Relaxed structures from a DFT study of the Σ3 (771)/(113)[1-10] asymmetric tilt grain boundary in diamond-cubic C

They can include metastable forms and reference structures, such as a clean host or a free molecule. Learned potentials proposed many of the starting structures, and made any amorphous part.

One form of the boundary (C250), relaxed in r2SCAN:
250
Lattice="5.0347 0 0 -1.2587 12.5235 -0.0002 -2.5174 2.3302 22.6725" pbc="T T T"
C -0.631 12.077 0.037
C 1.89 12.082 0.031
C 0.632 9.424 0.292
C 3.144 9.417 0.273
C -0.625 8.537 0.381
C 1.884 8.534 0.383
C 0.629 5.876 0.673
C 3.147 5.885 0.678
C 1.89 5.001 0.773
C 4.403 4.997 0.775
C 4.406 1.469 1.137
C 0.632 2.35 1.063
C 3.144 2.346 1.054
C 1.888 1.452 1.153
C 3.146 10.416 1.425
C -0.635 11.32 1.365
C 1.893 11.321 1.361
C 0.63 10.444 1.456
C -0.616 7.767 1.728
C 1.875 7.766 1.729
C 0.629 6.884 1.825
C 3.147 6.898 1.834
C -0.63 4.249 2.131
C 1.889 4.254 2.126
C 0.636 3.365 2.226
C 3.14 3.364 2.222
C 1.888 0.679 2.503
C 4.405 0.722 2.466
C -0.656 12.335 2.545
C 1.914 12.335 2.544
C 3.146 9.584 2.716
C 0.63 9.697 2.795
C -0.615 8.774 2.876
C 1.874 8.774 2.876
C 0.629 6.157 3.192
C 3.147 6.163 3.192
C -0.629 5.275 3.29
C 1.888 5.277 3.289
C 0.634 2.615 3.573
C 3.142 2.616 3.572
C 1.888 1.688 3.693
C 4.405 1.757 3.658
C 3.146 10.517 3.799
C -0.762 11.525 3.823
C 2.02 11.525 3.822
C 0.629 10.756 3.977
C -0.621 8.072 4.26
C 1.88 8.072 4.26
C 0.629 7.188 4.36
C 3.147 7.189 4.356
C -0.626 4.533 4.64
C 1.885 4.535 4.64
C 0.632 3.644 4.739
C 3.144 3.648 4.74
C 3.146 12.167 4.814
C 4.405 1.072 5.047
C 1.888 1.032 5.116
C 3.146 9.953 5.244
C 0.629 10.045 5.315
C -0.63 9.126 5.432
C 1.888 9.126 5.432
C 3.147 6.435 5.7
C 0.629 6.464 5.719
C -0.626 5.558 5.807
C 1.884 5.559 5.807
C 0.638 1.387 5.864
C 3.138 1.387 5.864
C 3.146 11.299 6.034
C 0.633 2.907 6.12
C 3.143 2.909 6.121
C 0.629 11.289 6.188
C 3.147 7.441 6.846
C -0.662 8.391 6.792
C 1.92 8.391 6.792
C -0.629 3.277 6.922
C 1.887 3.28 6.922
C 0.629 7.519 6.909
C -0.637 11.613 6.888
C 1.895 11.613 6.888
C -0.628 4.794 7.177
C 1.887 4.795 7.178
C -0.639 13.139 7.195
C 1.898 13.139 7.195
C -0.629 0.991 7.998
C 1.888 0.981 7.987
C 0.629 5.177 7.982
C 3.147 5.164 7.982
C -1.035 9.304 8.013
C 2.294 9.304 8.013
C 0.629 6.705 8.247
C 3.147 6.674 8.237
C -0.671 10.811 8.22
C 1.929 10.811 8.219
C -0.629 2.511 8.26
C 1.888 2.506 8.258
C 0.629 11.166 9.013
C 0.63 2.885 9.06
C 3.146 2.883 9.062
C -0.635 7.054 9.054
C 1.893 7.054 9.054
C -1.888 11.246 9.06
C 0.63 4.405 9.325
C 3.146 4.4 9.328
C -0.675 8.561 9.327
C 1.933 8.561 9.327
C -1.888 12.749 9.333
C 0.629 12.721 9.309
C -0.627 4.777 10.132
C 1.886 4.778 10.132
C 0.629 8.951 10.085
C -0.625 13.114 10.127
C 1.883 13.115 10.128
C -1.888 8.932 10.183
C 0.633 2.116 10.397
C 3.143 2.116 10.4
C -0.627 6.292 10.394
C 1.886 6.293 10.394
C -1.888 10.464 10.405
C 0.629 10.453 10.376
C -0.626 2.493 11.203
C 1.885 2.496 11.205
C 0.629 6.67 11.213
C 3.147 6.671 11.182
C -0.626 10.839 11.196
C 1.885 10.841 11.197
C -0.626 4.013 11.476
C 1.885 4.014 11.477
C -1.888 8.182 11.491
C 0.629 8.183 11.459
C -0.626 12.357 11.468
C 1.885 12.361 11.469
C 0.629 4.401 12.297
C 3.147 4.389 12.268
C -0.627 8.561 12.279
C 1.886 8.561 12.279
C -1.884 12.737 12.273
C 0.626 12.738 12.276
C -0.625 1.738 12.544
C 1.884 1.739 12.546
C 3.147 5.922 12.489
C -0.627 10.076 12.54
C 1.886 10.077 12.541
C 0.629 5.902 12.588
C 3.147 2.105 13.339
C -0.675 6.293 13.346
C 1.934 6.293 13.346
C 0.629 10.448 13.348
C -1.887 10.453 13.345
C 0.629 2.132 13.364
C 3.147 3.607 13.613
C -0.634 7.799 13.618
C 1.893 7.799 13.618
C -1.887 11.97 13.61
C 0.628 11.968 13.613
C 0.629 3.687 13.659
C 0.63 8.148 14.426
C -1.888 8.179 14.436
C -0.629 12.347 14.414
C 1.888 12.343 14.413
C -0.67 4.042 14.453
C 1.929 4.042 14.453
C -1.035 5.55 14.659
C 2.294 5.55 14.659
C -1.888 9.689 14.69
C 0.629 9.676 14.691
C -0.629 13.872 14.685
C 1.888 13.863 14.674
C -0.639 1.714 15.478
C 1.898 1.714 15.478
C -0.628 10.058 15.494
C 1.887 10.059 15.496
C -0.637 3.24 15.784
C 1.896 3.24 15.784
C 0.63 7.334 15.763
C -1.888 7.412 15.826
C -0.628 11.574 15.75
C 1.887 11.576 15.751
C -0.662 6.463 15.881
C 1.92 6.462 15.881
C 0.629 3.565 16.484
C -1.888 3.555 16.638
C -1.884 11.945 16.552
C 0.626 11.947 16.552
C -1.879 13.466 16.808
C 0.621 13.467 16.808
C -0.626 9.294 16.865
C 1.884 9.295 16.865
C -1.888 8.418 16.972
C 0.63 8.389 16.954
C -0.63 5.727 17.241
C 1.888 5.727 17.241
C 0.629 4.808 17.357
C -1.888 4.901 17.429
C -3.146 13.782 17.626
C -0.629 13.821 17.556
C -1.888 2.686 17.859
C -1.885 11.206 17.932
C 0.627 11.209 17.934
C -0.626 10.318 18.033
C 1.885 10.321 18.033
C -1.888 7.664 18.316
C 0.63 7.666 18.312
C -0.621 6.782 18.412
C 1.88 6.781 18.413
C 0.629 4.097 18.695
C 2.02 3.328 18.849
C -0.762 3.328 18.85
C -1.888 4.336 18.873
C -3.146 13.097 19.015
C -0.629 13.166 18.979
C -1.883 12.237 19.101
C 0.625 12.238 19.099
C -0.629 9.577 19.383
C 1.888 9.579 19.382
C -1.888 8.691 19.481
C 0.63 8.696 19.48
C -0.615 6.08 19.796
C 1.874 6.079 19.797
C 0.629 5.157 19.877
C -1.888 5.269 19.956
C -0.656 2.519 20.129
C 1.914 2.519 20.127
C -3.146 14.131 20.207
C -0.63 14.174 20.17
C 0.623 11.489 20.446
C -0.63 10.599 20.546
C 1.889 10.604 20.541
C -1.881 11.489 20.451
C -1.888 7.956 20.839
C 0.63 7.97 20.848
C -0.616 7.088 20.943
C 1.875 7.086 20.944
C -1.887 4.438 21.248
C 0.629 4.409 21.217
C -0.635 3.533 21.311
C 1.893 3.534 21.308
C -3.147 13.384 21.536
C -0.629 13.401 21.52
C -1.885 12.508 21.618
C 0.626 12.503 21.609
C -3.144 9.856 21.897
C -0.632 9.853 21.9
C -1.889 8.968 21.995
C 0.63 8.978 22
C -0.625 6.319 22.289
C 1.884 6.316 22.292
C -1.886 5.437 22.399
C 0.627 5.429 22.38
C -0.631 2.771 22.642
C 1.89 2.776 22.636

One form of the boundary (C250), relaxed in r2SCAN:
250
Lattice="5.0347 0 0 -1.2587 12.5235 0 -2.5173 2.1871 22.5667" pbc="T T T"
C -0.628 12.077 0.051
C 1.886 12.079 0.052
C 0.631 9.417 0.345
C 3.145 9.418 0.315
C -0.628 8.534 0.415
C 1.886 8.532 0.417
C 0.629 5.873 0.663
C 3.147 5.875 0.664
C 1.889 4.996 0.751
C 4.404 4.994 0.752
C 0.632 2.356 1.019
C 3.144 2.351 1.003
C 1.888 1.464 1.106
C 4.405 1.48 1.098
C -0.632 11.327 1.413
C 1.891 11.326 1.413
C 3.146 10.425 1.469
C 0.63 10.448 1.553
C -0.627 7.746 1.738
C 1.885 7.745 1.738
C 0.629 6.872 1.828
C 3.147 6.873 1.831
C -0.629 4.243 2.092
C 1.888 4.246 2.09
C 0.633 3.368 2.181
C 3.143 3.369 2.174
C 4.404 0.752 2.435
C 1.889 0.719 2.455
C -0.655 12.377 2.55
C 1.913 12.376 2.551
C 0.629 9.574 2.837
C 3.147 9.604 2.761
C -0.62 8.747 2.906
C 1.879 8.747 2.906
C 0.629 6.124 3.175
C 3.147 6.121 3.172
C -0.628 5.245 3.263
C 1.887 5.248 3.262
C 0.633 2.63 3.522
C 3.143 2.631 3.519
C 1.888 1.738 3.612
C 4.405 1.777 3.616
C 3.147 10.531 3.867
C -0.76 11.701 3.918
C 2.018 11.7 3.918
C -0.639 7.997 4.25
C 1.898 7.997 4.25
C 0.629 7.133 4.345
C 3.147 7.118 4.339
C -0.625 4.5 4.61
C 1.884 4.505 4.609
C 0.634 3.623 4.7
C 3.142 3.627 4.701
C 0.629 11.947 4.664
C 3.146 12.228 4.778
C 1.888 0.972 4.964
C 4.405 1.106 5.021
C 3.147 9.921 5.236
C 0.629 9.794 5.322
C -0.637 9.031 5.402
C 1.896 9.031 5.402
C 0.629 6.405 5.697
C 3.147 6.368 5.679
C 0.644 1.372 5.802
C 3.132 1.373 5.802
C -0.625 5.503 5.782
C 1.884 5.506 5.783
C 0.629 11.167 5.958
C 3.147 11.274 5.998
C 0.645 2.865 6.075
C 3.131 2.867 6.075
C 3.147 7.358 6.826
C -0.67 8.302 6.77
C 1.929 8.302 6.77
C -0.63 11.532 6.807
C 1.889 11.532 6.807
C -0.628 3.22 6.874
C 1.887 3.235 6.883
C 0.629 7.445 6.883
C -0.627 4.729 7.143
C 1.886 4.736 7.148
C -0.621 13.071 7.113
C 1.88 13.071 7.113
C -0.629 0.916 7.921
C 1.888 0.916 7.923
C 0.629 5.109 7.949
C 3.147 5.095 7.95
C -1.035 9.229 7.964
C 2.294 9.229 7.964
C -0.663 10.742 8.138
C 1.921 10.742 8.138
C -0.629 2.437 8.203
C 1.888 2.44 8.207
C 0.628 6.632 8.214
C 3.148 6.598 8.207
C 0.629 11.096 8.943
C 0.629 2.812 9.011
C 3.146 2.81 9.013
C -0.634 6.982 9.017
C 1.893 6.981 9.016
C -1.888 11.178 8.981
C 0.629 12.652 9.244
C 0.629 4.331 9.285
C 3.147 4.325 9.288
C -0.675 8.491 9.279
C 1.934 8.491 9.278
C -1.888 12.678 9.262
C 0.629 8.883 10.03
C -0.627 4.702 10.092
C 1.886 4.702 10.092
C -1.888 8.863 10.129
C -0.626 13.044 10.065
C 1.884 13.044 10.066
C 0.632 2.042 10.347
C 3.144 2.042 10.349
C 1.885 6.219 10.35
C -1.888 10.398 10.336
C 0.629 10.386 10.31
C -0.627 6.219 10.35
C 3.147 6.598 11.133
C -0.627 10.773 11.13
C 1.885 10.774 11.131
C -0.627 2.419 11.157
C 1.885 2.422 11.159
C 0.629 6.597 11.165
C -0.627 3.937 11.435
C 1.885 3.938 11.436
C -1.888 8.113 11.434
C 0.629 8.114 11.401
C -0.627 12.288 11.408
C 1.885 12.292 11.409
C 3.147 4.313 12.231
C -0.627 8.492 12.217
C 1.885 8.492 12.217
C -1.885 12.668 12.218
C 0.626 12.668 12.22
C 0.629 4.325 12.256
C 3.147 5.847 12.437
C -0.625 1.666 12.501
C 1.884 1.667 12.502
C 0.629 5.828 12.536
C -0.627 10.009 12.475
C 1.886 10.009 12.475
C 3.147 2.032 13.305
C 0.629 2.059 13.323
C -0.675 6.22 13.288
C 1.934 6.219 13.288
C -1.888 10.385 13.279
C 0.63 10.38 13.282
C 3.147 3.533 13.586
C 0.629 3.615 13.623
C -0.634 7.729 13.551
C 1.893 7.728 13.55
C -1.888 11.901 13.554
C 0.629 11.899 13.556
C -0.663 3.968 14.429
C 1.921 3.968 14.429
C -1.889 8.113 14.36
C 0.63 8.079 14.353
C -0.629 12.27 14.359
C 1.888 12.273 14.364
C -1.035 5.482 14.603
C 2.294 5.481 14.603
C -1.889 9.616 14.617
C 0.63 9.601 14.618
C -0.629 13.795 14.643
C 1.888 13.795 14.645
C -0.627 9.975 15.419
C 1.886 9.982 15.424
C -0.621 1.639 15.453
C 1.88 1.64 15.453
C 0.63 7.266 15.684
C -1.889 7.352 15.741
C -0.628 11.476 15.684
C 1.887 11.491 15.692
C -0.63 3.179 15.76
C 1.889 3.179 15.76
C -0.67 6.409 15.797
C 1.929 6.408 15.797
C -1.873 11.844 16.492
C 0.614 11.846 16.492
C -1.888 3.436 16.569
C 0.629 3.543 16.608
C -0.625 9.205 16.784
C 1.884 9.208 16.785
C -1.873 13.338 16.765
C 0.615 13.339 16.765
C -1.888 8.342 16.887
C 0.63 8.306 16.87
C 0.629 4.917 17.245
C -0.637 5.68 17.164
C 1.896 5.68 17.164
C -1.888 4.79 17.331
C -3.146 13.605 17.546
C -0.63 13.739 17.602
C -1.888 2.483 17.789
C 0.629 2.763 17.903
C -1.883 11.083 17.865
C 0.624 11.088 17.867
C -0.625 10.205 17.958
C 1.884 10.21 17.957
C -1.888 7.592 18.228
C 0.63 7.577 18.222
C -0.639 6.714 18.317
C 1.898 6.714 18.317
C -0.759 3.01 18.649
C 2.018 3.01 18.649
C -1.888 4.18 18.7
C -1.884 12.08 19.048
C 0.625 12.081 19.045
C -3.146 12.934 18.951
C -0.63 12.973 18.955
C -0.628 9.463 19.305
C 1.887 9.465 19.304
C -1.888 8.59 19.395
C 0.63 8.586 19.391
C 0.629 5.137 19.729
C -0.62 5.964 19.661
C 1.879 5.964 19.661
C -1.888 5.107 19.806
C -0.655 2.335 20.016
C 1.914 2.334 20.016
C -3.146 13.959 20.132
C -0.63 13.991 20.111
C -1.885 11.342 20.393
C 0.626 11.343 20.386
C -0.629 10.464 20.477
C 1.888 10.467 20.475
C -1.888 7.838 20.736
C 0.63 7.839 20.739
C -0.627 6.966 20.828
C 1.885 6.965 20.829
C 0.629 4.263 21.014
C -1.888 4.286 21.097
C -0.632 3.384 21.154
C 1.891 3.384 21.154
C 0.627 12.355 21.548
C -3.146 13.23 21.468
C -0.63 13.246 21.461
C -1.886 12.359 21.564
C -3.146 9.716 21.815
C -0.631 9.714 21.816
C -1.888 8.835 21.902
C 0.63 8.838 21.903
C -0.628 6.178 22.15
C 0.628 5.294 22.222
C 1.886 6.176 22.152
C -1.886 5.292 22.251
C -0.628 2.632 22.514
C 1.886 2.634 22.515
